Relaxed structures from a DFT study of SiI2OCH(CH2N(CH3)2)(CH3) adsorbed on Ni/Si-terminated NiSi(111)

They can include metastable forms and reference structures, such as a clean host or a free molecule. Learned potentials proposed many of the starting structures, and made any amorphous part.

A slab (C5H12I2NNi56OSi65), relaxed in rev-vdW-DF2 with the first 68 atoms held:
142
Lattice="12.7812 0 0 -2.3901 12.0786 0 0 0 27.5" pbc="T T F"
Si 12.391 1.375 6
Si 5.402 4.395 6
Si 11.195 7.415 6
Si 4.207 10.434 6
Ni 7.761 0.351 6.214
Ni 0.773 3.371 6.214
Ni 6.566 6.391 6.214
Ni -0.422 9.41 6.214
Si 2.795 2.331 6.349
Si 8.588 5.351 6.349
Si 1.6 8.37 6.349
Si 7.393 11.39 6.349
Si 8.068 2.721 6.425
Si 1.08 5.741 6.425
Si 6.873 8.76 6.425
Si -0.115 11.78 6.425
Ni 10.09 1.681 6.56
Ni 3.102 4.701 6.56
Ni 8.895 7.721 6.56
Ni 1.907 10.74 6.56
Si 5.46 0.657 6.774
Si 11.253 3.677 6.774
Si 4.265 6.697 6.774
Si 10.058 9.716 6.774
Ni 4.741 2.824 7.511
Ni 10.534 5.844 7.511
Ni 3.546 8.863 7.511
Ni 9.339 11.883 7.511
Ni 1.213 1.257 7.78
Ni 7.007 4.277 7.78
Ni 0.018 7.296 7.78
Ni 5.811 10.316 7.78
Si 7.483 0.404 8.517
Si 0.494 3.424 8.517
Si 6.288 6.443 8.517
Si -0.701 9.463 8.517
Ni 8.646 2.4 8.731
Ni 1.658 5.42 8.731
Ni 7.451 8.439 8.731
Ni 0.463 11.459 8.731
Si 10.668 1.36 8.866
Si 3.16 1.75 8.942
Si 3.68 4.379 8.866
Si 8.953 4.77 8.942
Si 9.473 7.399 8.866
Si 1.965 7.789 8.942
Si 2.485 10.419 8.866
Si 7.758 10.809 8.942
Ni 5.182 0.71 9.077
Ni 10.975 3.73 9.077
Ni 3.987 6.749 9.077
Ni 9.78 9.769 9.077
Si 6.345 2.706 9.291
Si -0.643 5.725 9.291
Si 5.15 8.745 9.291
Si -1.838 11.765 9.291
Ni -0.167 1.853 10.028
Ni 5.627 4.873 10.028
Ni -1.362 7.892 10.028
Ni 4.432 10.912 10.028
Ni 9.087 0.286 10.296
Ni 2.099 3.305 10.296
Ni 7.892 6.325 10.296
Ni 0.903 9.345 10.296
Si 8.368 2.453 11.033
Si 1.38 5.472 11.033
Si 7.173 8.492 11.033
Si 0.185 11.512 11.033
Ni 3.731 1.421 11.233
Ni 2.541 7.463 11.238
Ni 8.318 10.496 11.239
Ni 9.516 4.472 11.268
Si 5.75 0.365 11.407
Si 11.54 3.399 11.405
Si 4.563 6.394 11.427
Si 10.332 9.425 11.421
Si 2.836 9.839 11.446
Si 11.027 0.788 11.454
Si 4.035 3.786 11.475
Si 9.828 6.834 11.455
Ni 6.056 2.737 11.584
Ni -0.934 5.769 11.576
Ni 4.85 8.757 11.554
Ni -2.136 11.801 11.584
Si 1.443 1.72 11.79
Si 7.227 4.738 11.76
Si 0.252 7.762 11.787
Si 6.026 10.767 11.822
Ni 0.702 3.895 12.523
Ni -0.494 9.935 12.524
Ni 7.679 0.892 12.585
Ni 6.484 6.947 12.64
Ni 9.955 2.357 12.813
Ni 2.929 5.323 12.84
Ni 1.744 11.372 12.847
Ni 8.747 8.366 12.864
Si 3.4 1.341 13.634
Si 2.22 7.381 13.635
Si 8.018 10.446 13.603
Ni 11.503 0.451 13.695
Ni 4.491 3.449 13.707
Si 9.165 4.35 13.668
Ni 10.312 6.46 13.666
Ni 3.283 9.495 13.653
Ni 6.814 4.613 13.937
Si -0.534 5.332 13.929
Si 5.213 8.422 13.908
Si -1.74 11.373 13.95
Ni 1.047 1.578 13.979
Si 6.422 2.342 13.969
Si 11.908 2.829 14.027
Si 4.856 5.813 13.977
Ni -0.14 7.614 13.978
Si 10.72 8.859 14.016
Si 3.67 11.9 13.974
Ni 5.655 10.743 14.122
Si 9.315 0.629 14.189
Si 2.272 3.506 14.247
Si 8.13 6.525 14.242
Si 1.073 9.549 14.246
H 7.331 8.694 15.542
N 8.023 6.863 16.287
Si 5.74 10.947 16.321
C 7.883 8.355 16.431
H 8.891 8.793 16.368
H 5.927 6.533 16.481
H 10.14 6.859 16.467
H 6.942 5.071 16.603
H 9.354 5.278 16.741
I 8.826 1.443 16.796
C 6.868 6.132 16.879
C 9.275 6.359 16.921
O 6.963 10.336 17.28
C 7.14 8.952 17.636
H 6.145 8.484 17.748
I 3.656 10.542 17.698
H 6.887 6.232 17.975
H 9.245 6.552 18.003
H 8.875 9.372 18.855
C 7.881 8.912 18.96
H 8.003 7.88 19.319
H 7.314 9.471 19.716

A slab (C5H12I2NNi56OSi65), relaxed in rev-vdW-DF2 with the first 68 atoms held:
142
Lattice="12.7812 0 0 -2.3901 12.0786 0 0 0 27.5" pbc="T T F"
Si 12.391 1.375 6
Si 5.402 4.395 6
Si 11.195 7.415 6
Si 4.207 10.434 6
Ni 7.761 0.351 6.214
Ni 0.773 3.371 6.214
Ni 6.566 6.391 6.214
Ni -0.422 9.41 6.214
Si 2.795 2.331 6.349
Si 8.588 5.351 6.349
Si 1.6 8.37 6.349
Si 7.393 11.39 6.349
Si 8.068 2.721 6.425
Si 1.08 5.741 6.425
Si 6.873 8.76 6.425
Si -0.115 11.78 6.425
Ni 10.09 1.681 6.56
Ni 3.102 4.701 6.56
Ni 8.895 7.721 6.56
Ni 1.907 10.74 6.56
Si 5.46 0.657 6.774
Si 11.253 3.677 6.774
Si 4.265 6.697 6.774
Si 10.058 9.716 6.774
Ni 4.741 2.824 7.511
Ni 10.534 5.844 7.511
Ni 3.546 8.863 7.511
Ni 9.339 11.883 7.511
Ni 1.213 1.257 7.78
Ni 7.007 4.277 7.78
Ni 0.018 7.296 7.78
Ni 5.811 10.316 7.78
Si 7.483 0.404 8.517
Si 0.494 3.424 8.517
Si 6.288 6.443 8.517
Si -0.701 9.463 8.517
Ni 8.646 2.4 8.731
Ni 1.658 5.42 8.731
Ni 7.451 8.439 8.731
Ni 0.463 11.459 8.731
Si 10.668 1.36 8.866
Si 3.16 1.75 8.942
Si 3.68 4.379 8.866
Si 8.953 4.77 8.942
Si 9.473 7.399 8.866
Si 1.965 7.789 8.942
Si 2.485 10.419 8.866
Si 7.758 10.809 8.942
Ni 5.182 0.71 9.077
Ni 10.975 3.73 9.077
Ni 3.987 6.749 9.077
Ni 9.78 9.769 9.077
Si 6.345 2.706 9.291
Si -0.643 5.725 9.291
Si 5.15 8.745 9.291
Si -1.838 11.765 9.291
Ni -0.167 1.853 10.028
Ni 5.627 4.873 10.028
Ni -1.362 7.892 10.028
Ni 4.432 10.912 10.028
Ni 9.087 0.286 10.296
Ni 2.099 3.305 10.296
Ni 7.892 6.325 10.296
Ni 0.903 9.345 10.296
Si 8.368 2.453 11.033
Si 1.38 5.472 11.033
Si 7.173 8.492 11.033
Si 0.185 11.512 11.033
Ni 3.728 1.423 11.226
Ni 8.323 10.478 11.229
Ni 9.517 4.477 11.289
Ni 2.534 7.482 11.263
Si 5.755 0.376 11.405
Si 11.52 3.371 11.421
Si 4.561 6.411 11.422
Si 9.821 6.849 11.421
Si 10.347 9.445 11.377
Si 2.852 9.848 11.444
Si 11.013 0.765 11.5
Si 4.029 3.792 11.478
Ni 6.052 2.748 11.579
Ni -0.951 5.747 11.553
Ni 4.866 8.781 11.589
Ni -2.13 11.802 11.583
Si 1.444 1.72 11.793
Si 7.223 4.742 11.766
Si 0.244 7.744 11.798
Si 6.037 10.79 11.799
Ni 7.686 0.891 12.545
Ni 0.693 3.897 12.521
Ni 6.494 6.937 12.625
Ni -0.498 9.954 12.58
Ni 2.926 5.333 12.844
Ni 1.769 11.411 12.809
Ni 9.93 2.318 12.871
Ni 8.73 8.356 12.879
Si 3.398 1.352 13.633
Ni 10.28 6.415 13.603
Si 2.22 7.394 13.65
Si 8.004 10.439 13.613
Ni 11.49 0.457 13.737
Ni 4.492 3.458 13.709
Si 9.138 4.335 13.668
Ni 3.321 9.504 13.673
Si 6.423 2.329 13.946
Ni 6.81 4.61 13.947
Si -0.55 5.338 13.888
Si 5.256 8.408 13.95
Si 10.67 8.857 13.885
Ni 1.046 1.609 13.986
Si 11.893 2.827 14.028
Si 4.865 5.824 13.969
Ni 5.643 10.68 13.994
Si -1.744 11.421 13.96
Si 3.704 11.894 14.021
Ni -0.141 7.674 14.07
Si 1.145 9.651 14.175
Si 9.264 0.52 14.278
Si 2.275 3.526 14.25
Si 8.118 6.534 14.278
H 8.059 8.878 15.978
Si -0.562 8.008 16.194
N 8.008 6.788 16.381
O 10.604 8.397 16.394
H 6.398 5.404 16.497
H 5.905 7.121 16.478
H 8.658 4.8 16.636
H 9.979 5.998 16.617
C 8.26 8.217 16.837
I 0.734 10.353 16.805
C 6.646 6.409 16.862
C 8.961 5.803 16.968
H 9.39 10.69 17.091
C 9.627 8.558 17.425
H 7.511 8.447 17.61
C 9.618 10 17.919
H 6.642 6.422 17.964
H 8.917 5.848 18.067
I 0.019 6.54 18.16
H 9.889 7.878 18.255
H 10.603 10.264 18.326
H 8.868 10.136 18.712

A slab (C5H12I2NNi56OSi65), relaxed in rev-vdW-DF2 with the first 68 atoms held:
142
Lattice="12.7812 0 0 -2.3901 12.0786 0 0 0 27.5" pbc="T T F"
Si 12.391 1.375 6
Si 5.402 4.395 6
Si 11.195 7.415 6
Si 4.207 10.434 6
Ni 7.761 0.351 6.214
Ni 0.773 3.371 6.214
Ni 6.566 6.391 6.214
Ni -0.422 9.41 6.214
Si 2.795 2.331 6.349
Si 8.588 5.351 6.349
Si 1.6 8.37 6.349
Si 7.393 11.39 6.349
Si 8.068 2.721 6.425
Si 1.08 5.741 6.425
Si 6.873 8.76 6.425
Si -0.115 11.78 6.425
Ni 10.09 1.681 6.56
Ni 3.102 4.701 6.56
Ni 8.895 7.721 6.56
Ni 1.907 10.74 6.56
Si 5.46 0.657 6.774
Si 11.253 3.677 6.774
Si 4.265 6.697 6.774
Si 10.058 9.716 6.774
Ni 4.741 2.824 7.511
Ni 10.534 5.844 7.511
Ni 3.546 8.863 7.511
Ni 9.339 11.883 7.511
Ni 1.213 1.257 7.78
Ni 7.007 4.277 7.78
Ni 0.018 7.296 7.78
Ni 5.811 10.316 7.78
Si 7.483 0.404 8.517
Si 0.494 3.424 8.517
Si 6.288 6.443 8.517
Si -0.701 9.463 8.517
Ni 8.646 2.4 8.731
Ni 1.658 5.42 8.731
Ni 7.451 8.439 8.731
Ni 0.463 11.459 8.731
Si 10.668 1.36 8.866
Si 3.16 1.75 8.942
Si 3.68 4.379 8.866
Si 8.953 4.77 8.942
Si 9.473 7.399 8.866
Si 1.965 7.789 8.942
Si 2.485 10.419 8.866
Si 7.758 10.809 8.942
Ni 5.182 0.71 9.077
Ni 10.975 3.73 9.077
Ni 3.987 6.749 9.077
Ni 9.78 9.769 9.077
Si 6.345 2.706 9.291
Si -0.643 5.725 9.291
Si 5.15 8.745 9.291
Si -1.838 11.765 9.291
Ni -0.167 1.853 10.028
Ni 5.627 4.873 10.028
Ni -1.362 7.892 10.028
Ni 4.432 10.912 10.028
Ni 9.087 0.286 10.296
Ni 2.099 3.305 10.296
Ni 7.892 6.325 10.296
Ni 0.903 9.345 10.296
Si 8.368 2.453 11.033
Si 1.38 5.472 11.033
Si 7.173 8.492 11.033
Si 0.185 11.512 11.033
Ni 3.728 1.422 11.227
Ni 8.321 10.481 11.228
Ni 9.52 4.475 11.284
Ni 2.53 7.482 11.274
Si 5.752 0.373 11.407
Si 11.523 3.368 11.424
Si 4.562 6.41 11.43
Si 9.824 6.847 11.411
Si 10.345 9.448 11.37
Si 2.854 9.845 11.445
Si 11.015 0.764 11.497
Si 4.027 3.794 11.483
Ni 6.05 2.747 11.578
Ni -0.948 5.746 11.551
Ni 4.868 8.777 11.596
Ni -2.129 11.803 11.581
Si 1.444 1.721 11.793
Si 7.221 4.742 11.764
Si 0.241 7.743 11.801
Si 6.038 10.788 11.8
Ni 7.684 0.889 12.546
Ni 0.696 3.897 12.526
Ni 6.499 6.932 12.631
Ni -0.483 9.949 12.562
Ni 1.768 11.404 12.814
Ni 9.931 2.309 12.869
Ni 2.926 5.336 12.853
Ni 8.732 8.349 12.864
Si 3.403 1.351 13.634
Si 9.136 4.327 13.649
Ni 10.287 6.405 13.586
Si 7.997 10.416 13.623
Ni 11.494 0.439 13.73
Ni 4.495 3.461 13.715
Si 2.204 7.389 13.665
Ni 3.312 9.495 13.673
Si 10.697 8.865 13.831
Si 6.427 2.332 13.944
Ni 6.813 4.613 13.946
Si -0.552 5.326 13.885
Ni 1.05 1.606 13.988
Si 11.891 2.814 14.03
Si 4.868 5.831 13.986
Si 5.244 8.395 13.969
Ni 5.635 10.668 13.994
Si -1.727 11.418 13.955
Si 3.7 11.887 14.017
Ni -0.176 7.67 14.085
Si 1.133 9.639 14.191
Si 9.269 0.503 14.268
Si 2.278 3.524 14.252
Si 8.146 6.528 14.29
H 9.725 8.961 15.74
Si -0.49 7.845 16.258
N 8.138 6.617 16.427
H 6.528 5.231 16.486
H 10.096 5.76 16.49
H 8.743 4.593 16.563
H 6.037 6.947 16.592
H 7.592 8.609 16.804
C 9.707 8.701 16.82
I 0.788 10.283 16.795
C 9.1 5.575 16.9
C 6.785 6.21 16.912
C 8.417 7.939 17.095
O 10.88 7.944 17.148
H 10.559 10.616 17.35
H 8.782 10.591 17.352
C 9.681 10.007 17.603
I 0.77 6.227 17.704
H 9.143 5.601 18.001
H 6.8 6.146 18.012
H 8.341 7.756 18.183
H 9.692 9.807 18.686

A slab (C5H12I2NNi56OSi65), relaxed in rev-vdW-DF2 with the first 68 atoms held:
142
Lattice="12.7812 0 0 -2.3901 12.0786 0 0 0 27.5" pbc="T T F"
Si 12.391 1.375 6
Si 5.402 4.395 6
Si 11.195 7.415 6
Si 4.207 10.434 6
Ni 7.761 0.351 6.214
Ni 0.773 3.371 6.214
Ni 6.566 6.391 6.214
Ni -0.422 9.41 6.214
Si 2.795 2.331 6.349
Si 8.588 5.351 6.349
Si 1.6 8.37 6.349
Si 7.393 11.39 6.349
Si 8.068 2.721 6.425
Si 1.08 5.741 6.425
Si 6.873 8.76 6.425
Si -0.115 11.78 6.425
Ni 10.09 1.681 6.56
Ni 3.102 4.701 6.56
Ni 8.895 7.721 6.56
Ni 1.907 10.74 6.56
Si 5.46 0.657 6.774
Si 11.253 3.677 6.774
Si 4.265 6.697 6.774
Si 10.058 9.716 6.774
Ni 4.741 2.824 7.511
Ni 10.534 5.844 7.511
Ni 3.546 8.863 7.511
Ni 9.339 11.883 7.511
Ni 1.213 1.257 7.78
Ni 7.007 4.277 7.78
Ni 0.018 7.296 7.78
Ni 5.811 10.316 7.78
Si 7.483 0.404 8.517
Si 0.494 3.424 8.517
Si 6.288 6.443 8.517
Si -0.701 9.463 8.517
Ni 8.646 2.4 8.731
Ni 1.658 5.42 8.731
Ni 7.451 8.439 8.731
Ni 0.463 11.459 8.731
Si 10.668 1.36 8.866
Si 3.16 1.75 8.942
Si 3.68 4.379 8.866
Si 8.953 4.77 8.942
Si 9.473 7.399 8.866
Si 1.965 7.789 8.942
Si 2.485 10.419 8.866
Si 7.758 10.809 8.942
Ni 5.182 0.71 9.077
Ni 10.975 3.73 9.077
Ni 3.987 6.749 9.077
Ni 9.78 9.769 9.077
Si 6.345 2.706 9.291
Si -0.643 5.725 9.291
Si 5.15 8.745 9.291
Si -1.838 11.765 9.291
Ni -0.167 1.853 10.028
Ni 5.627 4.873 10.028
Ni -1.362 7.892 10.028
Ni 4.432 10.912 10.028
Ni 9.087 0.286 10.296
Ni 2.099 3.305 10.296
Ni 7.892 6.325 10.296
Ni 0.903 9.345 10.296
Si 8.368 2.453 11.033
Si 1.38 5.472 11.033
Si 7.173 8.492 11.033
Si 0.185 11.512 11.033
Ni 3.722 1.452 11.24
Ni 9.535 4.435 11.225
Ni 2.527 7.472 11.236
Ni 8.322 10.496 11.242
Si 5.749 0.384 11.404
Si 11.573 3.394 11.43
Si 4.546 6.417 11.417
Si 10.309 9.407 11.391
Si 11.026 0.775 11.45
Si 4.029 3.825 11.459
Si 9.829 6.795 11.482
Si 2.829 9.838 11.495
Ni 6.054 2.758 11.581
Ni -0.927 5.75 11.571
Ni 4.851 8.794 11.585
Ni -2.119 11.799 11.568
Si 1.426 1.734 11.825
Si 7.247 4.749 11.79
Si 0.247 7.752 11.794
Si 6.036 10.788 11.796
Ni 7.697 0.886 12.53
Ni 6.489 6.932 12.537
Ni -0.524 9.92 12.485
Ni 0.694 3.952 12.698
Ni 9.934 2.303 12.831
Ni 8.716 8.342 12.836
Ni 1.754 11.422 12.806
Ni 2.954 5.393 12.868
Si 3.485 1.409 13.601
Si 9.235 4.381 13.624
Si 2.183 7.499 13.622
Si 8.005 10.391 13.641
Ni 11.505 0.411 13.667
Ni 4.552 3.504 13.672
Ni 10.306 6.501 13.717
Ni 3.259 9.568 13.754
Si 6.47 2.335 13.936
Si -0.507 5.482 13.942
Si -1.749 11.328 13.916
Ni 1.093 1.626 14.046
Si 11.853 2.772 13.964
Ni 6.867 4.622 13.981
Si 4.938 5.878 14.006
Ni -0.143 7.757 13.989
Si 5.18 8.386 13.958
Si 10.645 8.851 13.974
Ni 5.638 10.662 13.985
Si 3.702 11.919 14.041
Si 9.286 0.49 14.239
Si 2.381 3.593 14.267
Si 8.082 6.547 14.253
Si 0.977 9.81 14.304
Si -0.253 11.394 15.927
H 2.989 5.907 16.05
O 1.513 0.941 16.151
H 1.214 5.711 16.181
H 0.287 3.378 16.346
N 2.336 3.897 16.298
H 4.44 4.062 16.475
C 2.184 5.363 16.56
H 3.816 2.402 16.68
C 3.628 3.459 16.901
C 1.175 3.214 16.978
H 11.92 1.441 17.291
C 1.286 1.733 17.335
I 1.95 11.732 17.314
I -1.513 9.769 17.469
H 2.248 5.538 17.645
H 1.012 3.748 17.929
C -0.029 1.337 18.004
H 2.132 1.559 18.024
H 3.582 3.61 17.992
H 0.009 0.296 18.342
H -0.225 1.977 18.877
